Relaxed surfaces of PtSi (Pnma)

Miller indices refer to the conventional cell with roughly a = 5.6 Å, b = 3.6 Å, c = 5.9 Å. A slab's termination, or an adsorbate's site, needn't be the most stable one. Unless it was free, the lattice is the bulk crystal's, which may come from another functional.

A (011) slab (12 Pt and 12 Si atoms), relaxed in RPBE with the first 8 atoms held:
24
Lattice="5.6845 0 0 0 7.0413 0 0 0 22.5406" pbc="T T F"
Si 4.671 2.621 10.231
Si 3.855 6.142 10.231
Pt 5.644 0.526 11.096
Pt 2.882 4.047 11.096
Pt 2.802 1.102 11.445
Pt 0.04 4.623 11.445
Si 1.013 2.528 12.309
Si 1.829 6.049 12.309
Si 3.851 0.783 7.209
Si 4.676 4.304 7.209
Pt 0 2.209 8.129
Pt 2.843 5.729 8.129
Pt 2.888 2.839 8.313
Pt 5.638 6.36 8.313
Si 1.807 0.766 9.089
Si 1.036 4.287 9.089
Si 4.649 0.863 13.452
Si 3.878 4.383 13.452
Pt 2.796 2.31 14.228
Pt 0.046 5.831 14.228
Pt 0 2.94 14.412
Pt 2.842 6.461 14.412
Si 1.009 0.845 15.331
Si 1.833 4.366 15.331

A (011) slab with CO added as an adsorbate (1 C, 1 O, 12 Pt and 12 Si atoms), relaxed in RPBE with the first 14 atoms held:
26
Lattice="5.6845 0 0 0 7.0413 0 0 0 22.5406" pbc="T T F"
Si 3.851 0.783 5.959
Si 4.676 4.304 5.959
Pt 0 2.209 6.879
Pt 2.843 5.729 6.879
Pt 2.888 2.839 7.063
Pt 5.638 6.36 7.063
Si 1.807 0.766 7.839
Si 1.036 4.287 7.839
Si 4.671 2.621 8.981
Si 3.855 6.142 8.981
Pt 5.644 0.526 9.846
Pt 2.882 4.047 9.846
Pt 2.802 1.102 10.195
Pt 0.04 4.623 10.195
Si 1.06 2.55 10.989
Si 1.765 6.091 10.997
Si 4.719 0.832 12.198
Si 3.932 4.368 12.158
Pt 2.856 2.278 12.949
Pt 0.067 5.813 13.011
Pt 0.029 2.896 13.128
Pt 2.868 6.44 13.115
Si 1.857 4.325 13.888
Si 1.063 0.833 14.069
C 2.218 4.234 15.701
O 2.457 4.18 16.834

A (011) slab with CO added as an adsorbate (1 C, 1 O, 12 Pt and 12 Si atoms), relaxed in RPBE with the first 14 atoms held:
26
Lattice="5.6845 0 0 0 7.0413 0 0 0 22.5406" pbc="T T F"
Si 3.851 0.783 5.959
Si 4.676 4.304 5.959
Pt 0 2.209 6.879
Pt 2.843 5.729 6.879
Pt 2.888 2.839 7.063
Pt 5.638 6.36 7.063
Si 1.807 0.766 7.839
Si 1.036 4.287 7.839
Si 4.671 2.621 8.981
Si 3.855 6.142 8.981
Pt 5.644 0.526 9.846
Pt 2.882 4.047 9.846
Pt 2.802 1.102 10.195
Pt 0.04 4.623 10.195
Si 1.791 6.068 10.91
Si 1.117 2.588 11.099
Si 4.66 1.016 12.217
Si 3.853 4.401 12.217
Pt 0.02 5.901 12.757
Pt 2.866 6.559 12.941
Pt 2.807 2.452 13.136
Pt 0.049 2.952 13.235
Si 1.076 0.677 14.132
Si 1.655 4.746 14.171
C 1.234 6.304 15.69
O 1.147 6.294 16.866

A (011) slab (12 Pt and 12 Si atoms), relaxed in RPBE with the first 14 atoms held:
24
Lattice="5.6845 0 0 0 7.0413 0 0 0 22.5406" pbc="T T F"
Si 3.851 0.783 5.959
Si 4.676 4.304 5.959
Pt 0 2.209 6.879
Pt 2.843 5.729 6.879
Pt 2.888 2.839 7.063
Pt 5.638 6.36 7.063
Si 1.807 0.766 7.839
Si 1.036 4.287 7.839
Si 4.671 2.621 8.981
Si 3.855 6.142 8.981
Pt 5.644 0.526 9.846
Pt 2.882 4.047 9.846
Pt 2.802 1.102 10.195
Pt 0.04 4.623 10.195
Si 1.086 2.566 11.009
Si 1.756 6.087 11.01
Si 4.658 0.874 12.192
Si 3.869 4.396 12.193
Pt 2.804 2.319 12.973
Pt 0.039 5.842 12.977
Pt 0.014 2.953 13.101
Pt 2.829 6.471 13.103
Si 1.013 0.865 14.056
Si 1.83 4.383 14.06
